Relaxed structures: P4/mmm FePt(101) on I4/mmm ZrH2(101)

4 cells of FePt(101) on 5 of ZrH2(101), with [010] along [10-1]; the film is strained by +3.8% and −4.8% in the plane and +0.5% along its normal. The learned potential PET-MAD placed the film on the substrate, for up to three pairs of terminations. DFT then relaxed up to 6 Å on each side of the interface, with the rest of the substrate held and the rest of the film rigid, and the same atoms of each slab alone.

The strained slab of P4/mmm FePt(101) alone (24 Fe and 24 Pt atoms), relaxed in r2SCAN+rVV10:
48
Lattice="-4.8123 2.9819 0 -7.0255 -5.9639 0 0 0 25.6" pbc="T T F"
Fe -4.052 -2.979 7.12
Fe -6.492 -1.468 7.12
Fe -1.76 0.757 7.142
Fe -4.167 2.249 7.14
Pt -6.429 -4.092 7.443
Pt -8.843 -2.612 7.447
Pt -4.114 -0.353 7.436
Pt -6.512 1.151 7.449
Pt -5.253 -2.193 9.34
Pt -7.66 -0.704 9.335
Pt -2.947 1.528 9.348
Pt -0.538 0.041 9.35
Fe -7.616 -3.324 9.64
Fe -10.026 -1.831 9.64
Fe -2.907 -1.092 9.642
Fe -5.312 0.398 9.642
Fe -8.395 -4.567 11.623
Fe -10.798 -3.078 11.623
Fe -3.677 -2.333 11.618
Fe -6.085 -0.841 11.618
Pt -6.026 -3.434 11.728
Pt -8.432 -1.943 11.727
Pt -3.717 0.291 11.729
Pt -6.122 1.785 11.73
Pt -6.892 -4.834 13.904
Fe -4.534 -3.716 13.904
Pt -9.298 -3.343 13.904
Fe -6.94 -2.225 13.904
Pt -4.582 -1.106 13.904
Fe -2.224 0.012 13.904
Pt -6.988 0.385 13.904
Fe -4.63 1.503 13.904
Fe -7.75 -3.533 16.113
Pt -5.393 -2.414 16.113
Fe -10.157 -2.042 16.113
Fe -3.035 -1.296 16.113
Pt -7.799 -0.923 16.113
Pt -0.677 -0.178 16.113
Fe -5.441 0.195 16.113
Pt -3.083 1.313 16.113
Fe -8.561 -4.84 18.322
Pt -6.203 -3.722 18.322
Fe -10.967 -3.35 18.322
Fe -3.845 -2.604 18.322
Pt -8.609 -2.231 18.322
Fe -6.251 -1.113 18.322
Pt -3.893 0.005 18.322
Pt -6.3 1.496 18.322
